Relaxed structures from a DFT study of interstitial H near the interface of amorphous HfO2 on monolayer MoS2

They can include metastable forms and reference structures, such as a clean host or a free molecule. Learned potentials proposed many of the starting structures, and made any amorphous part.

A periodic cell (H9Hf46Mo16O96S32, charge -1), relaxed in r2SCAN+rVV10:
199
Lattice="12.6898 0 0 0 10.9897 0 0 0 19.6023" pbc="T T T"
S 1.412 1.372 1.531
S 4.558 1.378 1.539
S 7.726 1.373 1.497
S 10.933 1.378 1.52
S 6.139 4.116 1.517
S 9.343 4.101 1.504
S 12.527 4.106 1.518
S 10.933 6.848 1.473
S 1.421 6.861 1.522
S 7.729 6.864 1.492
S 3.004 9.627 1.528
S 6.147 9.622 1.538
S 9.342 9.638 1.504
S 12.538 9.618 1.482
S 2.986 4.116 1.566
S 4.547 6.882 1.558
Mo 9.33 5.95 3.034
Mo 10.944 8.688 3.02
Mo 12.509 0.441 3.07
Mo 2.982 0.457 3.103
Mo 6.156 0.461 3.086
Mo 9.323 0.467 3.054
Mo 1.4 3.195 3.109
Mo 4.577 3.203 3.105
Mo 7.743 3.206 3.054
Mo 10.928 3.209 3.078
Mo 12.513 5.947 3.062
Mo 2.988 5.952 3.111
Mo 6.16 5.953 3.07
Mo 1.413 8.694 3.067
Mo 4.576 8.706 3.103
Mo 7.743 8.694 3.053
S 1.371 1.348 4.642
S 7.745 1.384 4.625
S 10.897 1.362 4.623
S 6.181 4.128 4.632
S 9.328 4.134 4.613
S 12.498 4.136 4.641
S 1.394 6.869 4.645
S 7.759 6.869 4.61
S 10.905 6.866 4.581
S 6.181 9.614 4.649
S 9.352 9.588 4.56
S 12.51 9.585 4.597
S 4.575 1.368 4.661
S 2.998 4.118 4.677
S 4.595 6.868 4.651
S 2.98 9.607 4.655
H 9.042 10.069 6.662
H 11.194 7.392 7.065
O 2.437 1.942 7.179
H 8.972 3.417 7.18
O 12.064 2.535 7.303
O 11.906 10.613 7.269
O 9.149 10.755 7.331
H 6.303 5.396 7.429
O 3.577 6.637 7.443
O 12.099 7.453 7.392
Hf 10.738 1.143 7.543
O 1.534 4.731 7.585
O 6.693 6.279 7.553
O 5.316 3.866 7.756
O 4.287 9.723 7.824
O 8.879 2.82 7.941
O 1.901 9.715 7.983
O 5.147 1.055 8.239
Hf 3.569 4.768 8.155
Hf 3.091 0.449 8.303
Hf 1.048 2.806 8.307
O 11.022 4.889 8.434
Hf 12.664 9.237 8.437
O 7.548 8.917 8.478
Hf 0.064 5.78 8.582
Hf 6.562 2.609 8.686
Hf 3.259 8.115 8.659
Hf 5.97 10.165 8.805
O 1.274 7.466 9.066
O 7.482 0.64 9.202
O 1.004 1.093 9.298
Hf 7.158 6.961 9.312
O 10.475 0.678 9.43
O 9.096 6.384 9.432
O 10.686 8.812 9.398
Hf 9.082 10.014 9.387
O 2.994 3.209 9.46
O 7.382 4.44 9.618
O 5.25 7.977 9.57
Hf 9.522 4.345 9.687
O 0.711 4.236 10.006
O 3.516 5.703 9.953
O 3.13 0.152 10.297
O 12.137 6.52 10.43
O 0.433 9.657 10.375
O 5.917 2.512 10.55
O 11.156 3.183 10.606
O 5.758 10.524 10.723
O 3.022 8.258 10.822
O 8.42 8.51 10.836
O 8.594 2.613 10.876
Hf 10.184 7.328 10.942
Hf 1.137 0.489 11.195
O 6.482 6.234 11.183
Hf 0.872 7.861 11.208
Hf 10.314 1.552 11.301
Hf 2.668 4.05 11.263
O 8.89 10.896 11.292
Hf 7.109 0.993 11.351
O 10.222 5.319 11.421
Hf 4.547 6.822 11.362
Hf 6.663 4.134 11.695
Hf 12.146 4.689 11.667
Hf 4.009 10.133 11.809
O 1.442 5.617 11.947
O 1.726 2.319 12.044
O 4.621 4.543 11.987
O 11.615 8.246 12.125
O 12.037 0.734 12.21
O 5.213 8.562 12.432
O 2.072 10.273 12.51
Hf 8.262 9.291 12.751
O 6.989 2.278 12.93
O 4.516 0.596 12.994
O 8.221 4.7 13.011
O 9.271 7.399 12.988
O 1.457 7.939 13.081
O 7.068 10.809 13.116
O 9.809 1.731 13.275
O 3.728 6.618 13.274
O 12.295 3.607 13.377
O 9.945 9.857 13.526
H 6.176 4.013 13.636
O 2.7 4.087 13.594
O 12.159 6.176 13.678
Hf 1.759 6.121 14.033
Hf 11.159 0.395 14.148
Hf 1.315 2.634 14.129
Hf 11.041 7.977 14.063
Hf 8.512 3.059 14.255
Hf 4.591 4.553 14.349
O 5.98 6.112 14.288
Hf 5.063 7.904 14.344
Hf 5.872 0.915 14.375
Hf 8.029 6.306 14.384
O 7.225 8.377 14.41
Hf 1.577 9.501 14.402
O 12.228 9.629 14.569
O 1.695 0.583 14.67
O 3.514 9.144 14.876
O 4.715 2.525 15.051
Hf 11.531 4.822 15.199
O 9.982 6.235 15.151
O 12.429 1.789 15.35
O 0.894 4.594 15.333
O 10.168 3.295 15.449
O 1.312 7.579 15.417
O 7.477 1.839 15.502
O 7.855 4.582 15.517
O 3.324 5.811 15.561
O 5.71 10.306 15.586
O 10.151 0.58 15.818
O 9.905 8.768 15.896
O 2.241 2.643 16.096
O 5.23 7.872 16.402
O 11.957 6.571 16.468
O 7.833 6.978 16.487
O 5.274 4.509 16.584
Hf 7.073 8.948 16.588
Hf 1.266 0.765 16.719
O 1.605 9.72 16.678
Hf 3.863 9.548 16.872
Hf 11.204 2.125 17.036
Hf 4.228 2.525 17.025
Hf 10.131 7.157 17.117
O 11.803 4.114 17.177
O 8.059 10.588 17.172
O 3.326 0.576 17.279
Hf 1.209 4.028 17.294
Hf 7.167 5.108 17.303
Hf 0.789 7.768 17.281
O 12.046 0.17 17.423
Hf 10.235 10.23 17.364
Hf 7.726 1.613 17.465
Hf 3.766 6.015 17.459
O 3.032 7.953 17.834
O 5.781 1.599 17.872
O 1.585 5.959 17.901
O 0.538 2.255 18.019
O 11.567 8.515 17.96
O 7.79 3.483 18.149
O 3.229 4.024 18.053
O 5.627 9.579 18.128
O 9.72 1.338 18.198
O 9.146 5.698 18.24
O 8.901 8.555 18.258
H 5.8 10.489 18.426
O 5.662 6.13 18.511
H 9.522 4.893 18.614
H 5.829 6.968 18.958
H 8.765 8.372 19.192

A periodic cell (H9Hf46Mo16O96S32, charge +1), relaxed in r2SCAN+rVV10:
199
Lattice="12.6898 0 0 0 10.9897 0 0 0 19.6023" pbc="T T T"
S 1.396 1.426 1.524
S 4.545 1.432 1.529
S 7.715 1.426 1.489
S 10.921 1.434 1.521
S 6.13 4.166 1.511
S 9.334 4.153 1.504
S 12.511 4.157 1.513
S 1.404 6.914 1.508
S 4.535 6.938 1.545
S 7.719 6.917 1.483
S 10.918 6.9 1.468
S 2.99 9.682 1.516
S 6.134 9.682 1.531
S 9.328 9.693 1.49
S 12.523 9.675 1.474
S 2.971 4.168 1.555
Mo 9.31 0.519 3.049
Mo 7.732 3.259 3.05
Mo 9.317 6.003 3.031
Mo 7.73 8.749 3.041
Mo 10.928 8.743 3.011
Mo 2.97 0.511 3.091
Mo 6.142 0.516 3.078
Mo 12.497 0.494 3.066
Mo 1.387 3.249 3.101
Mo 4.564 3.256 3.095
Mo 10.915 3.263 3.079
Mo 2.975 6.005 3.095
Mo 6.147 6.007 3.061
Mo 12.501 6 3.053
Mo 1.399 8.748 3.054
Mo 4.563 8.762 3.09
S 1.361 1.402 4.632
S 7.731 1.436 4.619
S 10.883 1.411 4.623
S 6.166 4.183 4.622
S 9.313 4.188 4.612
S 12.489 4.191 4.636
S 1.384 6.923 4.63
S 4.578 6.923 4.637
S 7.743 6.925 4.599
S 10.893 6.922 4.573
S 9.336 9.641 4.552
S 12.498 9.636 4.587
S 2.967 9.661 4.641
S 6.167 9.667 4.637
S 4.561 1.423 4.651
S 2.986 4.174 4.665
H 8.971 10.118 6.667
H 11.315 7.397 6.935
H 9.004 3.39 7.13
O 2.452 1.977 7.191
O 12.068 2.559 7.333
O 11.906 10.646 7.289
O 9.141 10.781 7.345
H 6.295 5.43 7.383
O 12.167 7.477 7.384
Hf 10.725 1.18 7.517
O 6.659 6.319 7.538
O 3.616 6.629 7.527
O 1.569 4.735 7.603
O 5.321 3.863 7.722
O 4.3 9.744 7.827
O 8.937 2.809 7.908
O 1.901 9.712 7.968
O 5.138 1.065 8.242
Hf 3.591 4.741 8.176
Hf 3.072 0.455 8.28
Hf 1.052 2.819 8.318
O 11.054 4.94 8.378
Hf 12.656 9.262 8.42
O 7.528 8.991 8.468
Hf 6.557 2.586 8.62
Hf 0.111 5.805 8.568
Hf 3.268 8.15 8.654
Hf 5.942 10.212 8.868
O 1.311 7.465 9.105
O 7.47 0.671 9.245
Hf 7.179 7.063 9.235
O 1.044 1.087 9.295
O 10.444 0.721 9.424
O 9.091 6.414 9.389
O 10.681 8.839 9.401
Hf 9.084 10.061 9.386
O 3.017 3.195 9.497
O 7.443 4.389 9.525
Hf 9.578 4.384 9.595
O 5.261 8.061 9.611
O 0.721 4.231 10.008
O 3.601 5.629 10.037
O 3.145 0.093 10.283
O 12.137 6.522 10.42
O 0.442 9.659 10.373
O 5.929 2.545 10.498
O 11.14 3.2 10.562
O 3.058 8.248 10.848
O 8.409 8.541 10.828
O 5.724 10.631 10.811
Hf 10.172 7.346 10.917
O 8.564 2.671 10.987
O 6.535 6.231 11.07
Hf 1.142 0.483 11.184
Hf 0.849 7.864 11.2
Hf 10.314 1.574 11.292
Hf 2.734 4.043 11.293
O 8.861 10.933 11.307
Hf 7.114 1.088 11.387
O 10.206 5.328 11.378
Hf 4.618 6.801 11.361
Hf 6.807 4.179 11.51
Hf 12.147 4.694 11.641
Hf 3.978 9.99 11.74
O 1.451 5.583 11.946
O 1.777 2.288 12.06
O 4.806 4.477 12.129
O 11.605 8.246 12.111
O 12.03 0.755 12.185
O 5.283 8.533 12.44
O 2.088 10.253 12.497
Hf 8.215 9.301 12.738
O 6.794 2.447 13.012
O 8.155 4.69 13.01
O 9.243 7.407 12.971
O 1.467 7.924 13.066
O 7.017 10.881 13.124
O 4.335 0.453 13.224
O 3.729 6.601 13.23
O 9.772 1.697 13.268
O 12.293 3.594 13.348
O 9.906 9.841 13.515
O 2.742 4.066 13.584
H 3.483 0.636 13.683
O 12.166 6.172 13.659
Hf 1.756 6.102 14.004
Hf 11.026 7.968 14.044
Hf 11.142 0.368 14.123
Hf 1.308 2.632 14.114
Hf 8.534 3.051 14.245
O 6.003 5.985 14.182
Hf 5.056 7.813 14.341
Hf 4.588 4.523 14.394
Hf 8.044 6.301 14.382
O 7.197 8.346 14.405
Hf 1.591 9.463 14.398
Hf 5.965 0.912 14.498
O 12.243 9.624 14.52
O 1.832 0.583 14.629
O 3.552 9.108 14.849
O 4.759 2.509 15.04
O 9.99 6.204 15.125
Hf 11.549 4.806 15.18
O 12.469 1.72 15.308
O 0.916 4.57 15.301
O 10.19 3.276 15.417
O 1.342 7.55 15.402
O 7.544 1.797 15.517
O 7.82 4.539 15.491
O 3.369 5.761 15.505
O 5.732 10.308 15.658
O 10.175 0.553 15.808
O 9.934 8.733 15.875
O 2.267 2.636 16.074
O 5.242 7.81 16.372
O 5.283 4.495 16.549
O 11.981 6.539 16.453
O 7.844 6.936 16.463
Hf 7.093 8.898 16.621
O 1.631 9.7 16.634
Hf 1.297 0.746 16.695
Hf 3.891 9.524 16.857
Hf 11.234 2.085 17.018
Hf 4.237 2.503 17.045
O 11.831 4.076 17.142
Hf 10.162 7.128 17.109
O 8.084 10.55 17.158
O 3.349 0.554 17.26
Hf 1.226 4.005 17.279
Hf 7.197 5.074 17.31
Hf 0.812 7.743 17.271
O 12.08 0.136 17.39
Hf 10.266 10.197 17.36
Hf 7.763 1.57 17.509
Hf 3.792 5.997 17.45
O 5.803 1.59 17.842
O 3.049 7.929 17.797
O 1.62 5.935 17.861
O 11.588 8.489 17.938
O 0.565 2.22 17.984
O 3.252 4.008 18.041
O 7.83 3.449 18.134
O 5.646 9.464 18.141
O 9.762 1.296 18.188
O 9.162 5.663 18.204
O 8.914 8.517 18.235
O 5.668 6.063 18.494
H 5.834 10.329 18.535
H 9.535 4.889 18.643
H 5.831 6.805 19.088
H 8.776 8.35 19.173

A periodic cell (H9Hf46Mo16O96S32, charge -1), relaxed in r2SCAN+rVV10:
199
Lattice="12.6898 0 0 0 10.9897 0 0 0 19.6023" pbc="T T T"
S 1.392 1.377 1.534
S 4.54 1.383 1.544
S 7.708 1.379 1.506
S 10.912 1.385 1.528
S 6.123 4.124 1.523
S 9.325 4.108 1.512
S 12.506 4.112 1.522
S 1.401 6.867 1.524
S 7.711 6.872 1.5
S 10.914 6.856 1.48
S 2.985 9.633 1.534
S 9.322 9.646 1.512
S 12.517 9.625 1.488
S 2.967 4.122 1.567
S 4.53 6.89 1.564
S 6.128 9.631 1.55
Mo 9.312 5.958 3.042
Mo 10.923 8.695 3.029
Mo 12.49 0.448 3.074
Mo 2.963 0.464 3.108
Mo 6.136 0.469 3.095
Mo 9.305 0.474 3.064
Mo 1.382 3.201 3.111
Mo 4.558 3.209 3.107
Mo 7.725 3.213 3.061
Mo 10.91 3.216 3.086
Mo 2.969 5.956 3.113
Mo 6.141 5.96 3.078
Mo 12.495 5.954 3.066
Mo 1.393 8.7 3.071
Mo 4.556 8.713 3.111
Mo 7.725 8.701 3.062
S 1.352 1.356 4.646
S 7.725 1.392 4.634
S 10.881 1.369 4.631
S 6.16 4.135 4.636
S 9.31 4.141 4.621
S 12.482 4.143 4.645
S 1.376 6.875 4.648
S 7.74 6.876 4.616
S 10.888 6.872 4.588
S 9.333 9.595 4.572
S 12.491 9.593 4.603
S 4.554 1.377 4.667
S 2.978 4.122 4.676
S 4.572 6.872 4.659
S 2.959 9.615 4.66
S 6.161 9.621 4.657
H 9.003 10.111 6.686
O 2.432 1.928 7.143
H 9.049 3.39 7.139
H 11.209 7.443 7.058
O 12.06 2.562 7.293
O 11.908 10.634 7.282
O 9.146 10.799 7.345
H 6.3 5.444 7.411
O 12.12 7.51 7.37
O 1.589 4.731 7.545
O 6.693 6.327 7.525
Hf 10.741 1.171 7.554
O 3.629 6.632 7.567
O 5.328 3.874 7.723
O 4.306 9.767 7.832
O 8.957 2.792 7.9
O 1.911 9.727 7.972
O 5.15 1.084 8.248
Hf 3.594 4.736 8.21
Hf 3.081 0.478 8.309
Hf 1.05 2.815 8.295
O 11.001 4.976 8.287
Hf 12.671 9.26 8.437
Hf 0.1 5.79 8.525
O 7.543 9.006 8.462
Hf 6.586 2.601 8.627
Hf 3.278 8.173 8.675
Hf 5.957 10.225 8.87
O 1.313 7.454 9.054
O 7.48 0.694 9.242
Hf 7.191 7.077 9.241
O 1.011 1.077 9.278
O 10.462 0.708 9.447
O 2.967 3.132 9.443
O 9.107 6.438 9.395
O 10.686 8.849 9.405
Hf 9.09 10.067 9.408
O 7.486 4.406 9.505
Hf 9.609 4.405 9.577
O 5.279 8.061 9.598
O 0.593 4.246 9.848
O 3.726 5.509 10.073
O 3.126 0.102 10.304
O 12.143 6.521 10.385
O 0.456 9.631 10.383
O 5.958 2.598 10.486
O 11.122 3.172 10.532
O 3.058 8.184 10.833
O 8.427 8.554 10.831
O 5.76 10.616 10.803
Hf 10.193 7.341 10.93
O 8.552 2.675 11.022
O 6.58 6.26 11.069
Hf 1.129 0.485 11.187
Hf 0.888 7.814 11.191
Hf 10.296 1.576 11.321
O 8.851 10.95 11.305
Hf 7.088 1.105 11.42
Hf 2.981 3.815 11.356
O 10.251 5.317 11.362
Hf 4.629 6.791 11.385
Hf 6.857 4.207 11.518
Hf 12.217 4.648 11.59
Hf 4.005 10.071 11.818
H 3.942 2.392 11.928
O 1.437 5.546 11.948
O 1.505 2.375 12.019
O 11.623 8.22 12.119
O 11.988 0.701 12.189
O 4.919 4.612 12.212
O 5.297 8.535 12.442
O 2.062 10.263 12.501
Hf 8.225 9.315 12.748
O 6.781 2.477 13.019
O 8.167 4.705 13.038
O 9.245 7.401 12.976
O 1.468 7.926 13.064
O 4.479 0.338 13.203
O 7.146 10.934 13.182
O 9.788 1.713 13.304
O 3.73 6.631 13.265
O 12.225 3.633 13.378
O 9.925 9.84 13.509
O 2.75 4.046 13.609
O 12.177 6.206 13.718
Hf 1.75 6.091 13.98
Hf 11.033 7.955 14.047
Hf 11.157 0.358 14.138
Hf 1.272 2.64 14.101
Hf 8.507 3.032 14.274
O 6 6.025 14.26
Hf 5.058 7.849 14.348
Hf 5.855 0.879 14.445
Hf 4.599 4.521 14.402
Hf 8.038 6.31 14.401
O 7.212 8.364 14.422
Hf 1.587 9.479 14.39
O 1.662 0.57 14.65
O 12.229 9.594 14.56
O 3.53 9.102 14.876
O 4.775 2.544 15.083
O 9.979 6.209 15.146
Hf 11.535 4.801 15.177
O 12.412 1.793 15.33
O 0.904 4.559 15.3
O 1.357 7.544 15.405
O 7.514 1.805 15.53
O 10.146 3.293 15.473
O 7.802 4.548 15.511
O 3.349 5.722 15.527
O 5.717 10.283 15.674
O 10.158 0.548 15.815
O 9.899 8.742 15.895
O 2.259 2.617 16.082
O 5.232 7.809 16.395
O 11.973 6.546 16.468
O 7.838 6.948 16.492
O 5.282 4.51 16.606
Hf 7.083 8.914 16.618
Hf 1.275 0.748 16.697
O 1.625 9.701 16.661
Hf 3.878 9.522 16.866
Hf 11.211 2.109 17.027
Hf 4.225 2.499 17.055
Hf 10.155 7.137 17.116
O 11.823 4.094 17.159
O 8.066 10.554 17.206
O 3.337 0.554 17.272
Hf 1.221 4.003 17.269
Hf 7.182 5.086 17.324
Hf 0.812 7.742 17.257
O 12.062 0.152 17.402
Hf 10.25 10.207 17.363
Hf 7.739 1.583 17.491
Hf 3.786 5.991 17.45
O 3.046 7.926 17.823
O 5.787 1.588 17.884
O 1.612 5.931 17.871
O 11.583 8.502 17.945
O 0.55 2.235 18.002
O 3.238 4 18.061
O 9.738 1.313 18.199
O 7.803 3.459 18.164
O 9.168 5.669 18.229
O 5.636 9.474 18.165
O 8.921 8.518 18.267
O 5.663 6.107 18.528
H 5.827 10.36 18.511
H 9.55 4.867 18.606
H 5.822 6.946 18.977
H 8.792 8.337 19.203

A periodic cell (H9Hf46Mo16O96S32, net moment 1 μB), relaxed in r2SCAN+rVV10:
199
Lattice="12.6898 0 0 0 10.9897 0 0 0 19.6023" pbc="T T T"
S 1.349 1.476 1.535
S 4.503 1.48 1.538
S 7.675 1.476 1.511
S 10.874 1.485 1.542
S 6.09 4.214 1.526
S 9.289 4.199 1.527
S 12.462 4.206 1.534
S 10.873 6.946 1.486
S 1.357 6.96 1.524
S 7.676 6.961 1.498
S 2.943 9.729 1.525
S 6.09 9.731 1.538
S 9.284 9.747 1.505
S 12.475 9.723 1.487
S 2.927 4.218 1.566
S 4.493 6.985 1.556
Mo 9.272 6.051 3.05
Mo 10.881 8.791 3.026
Mo 12.452 0.543 3.08
Mo 2.925 0.561 3.099
Mo 6.099 0.563 3.09
Mo 9.268 0.568 3.072
Mo 1.343 3.298 3.114
Mo 4.52 3.304 3.104
Mo 7.687 3.306 3.072
Mo 10.871 3.31 3.103
Mo 12.455 6.048 3.074
Mo 2.932 6.054 3.109
Mo 6.101 6.056 3.075
Mo 1.354 8.796 3.067
Mo 4.519 8.811 3.1
Mo 7.685 8.798 3.051
S 1.319 1.451 4.642
S 7.683 1.481 4.64
S 6.116 4.233 4.638
S 9.267 4.237 4.634
S 1.343 6.973 4.646
S 7.695 6.977 4.614
S 10.847 6.972 4.591
S 2.922 9.713 4.649
S 6.122 9.714 4.647
S 9.288 9.686 4.567
S 12.452 9.684 4.601
S 4.517 1.47 4.659
S 10.846 1.457 4.652
S 2.944 4.22 4.675
S 12.449 4.237 4.66
S 4.533 6.975 4.654
H 8.884 10.124 6.708
H 9.057 3.348 7.144
H 11.226 7.29 7.058
O 2.475 1.888 7.151
H 6.329 5.385 7.438
O 12.125 7.389 7.396
O 11.947 10.614 7.354
O 9.162 10.758 7.377
O 12.142 2.479 7.505
Hf 10.748 1.146 7.58
O 1.618 4.625 7.621
O 6.683 6.282 7.569
O 3.632 6.586 7.568
O 4.379 9.603 7.622
O 5.345 3.829 7.731
O 8.996 2.761 7.917
O 1.898 9.62 7.908
Hf 3.132 0.298 8.117
O 5.175 1.022 8.128
Hf 3.63 4.711 8.208
O 11.038 4.908 8.345
Hf 1.181 2.714 8.404
Hf 12.644 9.161 8.431
O 7.468 9.005 8.483
Hf 6.567 2.524 8.649
Hf 0.133 5.703 8.562
Hf 3.299 8.144 8.663
Hf 5.85 10.206 8.924
O 1.321 7.389 9.066
O 7.44 0.662 9.273
Hf 7.174 7.085 9.252
O 1.415 0.961 9.415
O 9.082 6.378 9.389
O 10.666 8.819 9.393
Hf 9.032 10.048 9.414
O 10.444 0.683 9.469
O 3.062 3.142 9.52
O 7.469 4.302 9.534
Hf 9.589 4.366 9.585
O 5.24 7.997 9.63
O 3.764 10.604 9.934
O 0.703 4.163 9.995
O 3.616 5.532 10.08
O 12.148 6.458 10.395
O 0.47 9.587 10.376
O 5.902 2.5 10.52
O 11.115 3.15 10.578
O 8.428 8.499 10.813
Hf 10.179 7.319 10.909
O 3.043 8.12 10.866
O 6.095 10.318 10.94
O 8.515 2.631 11.067
O 6.543 6.191 11.059
Hf 0.903 7.756 11.173
Hf 1.019 0.412 11.284
Hf 10.233 1.556 11.333
Hf 2.802 3.942 11.337
O 8.838 10.915 11.326
O 10.218 5.297 11.374
Hf 4.603 6.744 11.373
Hf 7.042 1.046 11.488
Hf 6.827 4.147 11.526
Hf 12.153 4.634 11.636
Hf 4.157 9.986 11.759
H 3.965 2.106 12.044
O 1.45 5.531 11.955
O 1.598 2.279 12.056
O 11.614 8.184 12.101
O 11.948 0.67 12.204
O 4.824 4.487 12.17
O 2.212 10.326 12.422
O 5.29 8.453 12.489
Hf 8.173 9.289 12.723
O 4.714 0.605 12.818
O 8.161 4.689 13.033
O 9.221 7.389 12.971
O 1.469 7.942 13.047
O 6.77 2.499 13.062
O 3.698 6.556 13.248
O 9.778 1.702 13.324
O 7.245 10.952 13.316
O 12.238 3.587 13.384
O 9.896 9.796 13.502
O 2.723 4.011 13.605
O 12.172 6.16 13.677
Hf 1.731 6.089 14.003
Hf 11.014 7.946 14.025
Hf 1.262 2.607 14.13
Hf 11.086 0.321 14.169
O 5.989 5.951 14.212
Hf 8.492 3.034 14.281
Hf 5.867 0.901 14.449
Hf 4.571 4.487 14.404
Hf 8.028 6.295 14.391
Hf 5.011 7.749 14.371
O 7.161 8.327 14.417
Hf 1.595 9.476 14.368
O 12.232 9.587 14.517
O 1.682 0.557 14.625
O 3.544 9.121 14.825
O 4.703 2.5 15.074
O 9.973 6.202 15.132
Hf 11.524 4.792 15.187
O 12.399 1.739 15.341
O 0.896 4.557 15.315
O 1.351 7.55 15.388
O 7.46 1.818 15.544
O 10.146 3.278 15.477
O 7.808 4.546 15.518
O 3.357 5.746 15.514
O 5.666 10.305 15.655
O 10.113 0.54 15.837
O 9.9 8.741 15.899
O 2.22 2.6 16.094
O 11.968 6.545 16.438
O 5.21 7.796 16.392
O 7.82 6.944 16.485
O 5.262 4.482 16.582
Hf 7.057 8.906 16.594
O 1.61 9.691 16.618
Hf 1.239 0.73 16.698
Hf 3.861 9.526 16.85
Hf 11.185 2.096 17.039
Hf 4.2 2.48 17.068
Hf 10.147 7.131 17.11
O 11.804 4.088 17.165
O 8.035 10.539 17.196
O 3.306 0.54 17.275
Hf 1.194 3.989 17.289
Hf 7.169 5.075 17.325
Hf 0.795 7.737 17.253
O 12.036 0.125 17.402
Hf 10.221 10.192 17.392
Hf 7.711 1.569 17.508
Hf 3.764 5.984 17.458
O 3.022 7.923 17.798
O 5.76 1.58 17.897
O 1.595 5.926 17.863
O 11.582 8.477 17.947
O 0.515 2.213 18.004
O 3.216 3.992 18.054
O 5.61 9.464 18.139
O 9.715 1.292 18.209
O 7.79 3.448 18.157
O 9.147 5.665 18.215
O 8.922 8.512 18.27
O 5.635 6.078 18.517
H 5.804 10.338 18.513
H 9.527 4.881 18.628
H 5.797 6.88 19.028
H 8.78 8.305 19.199
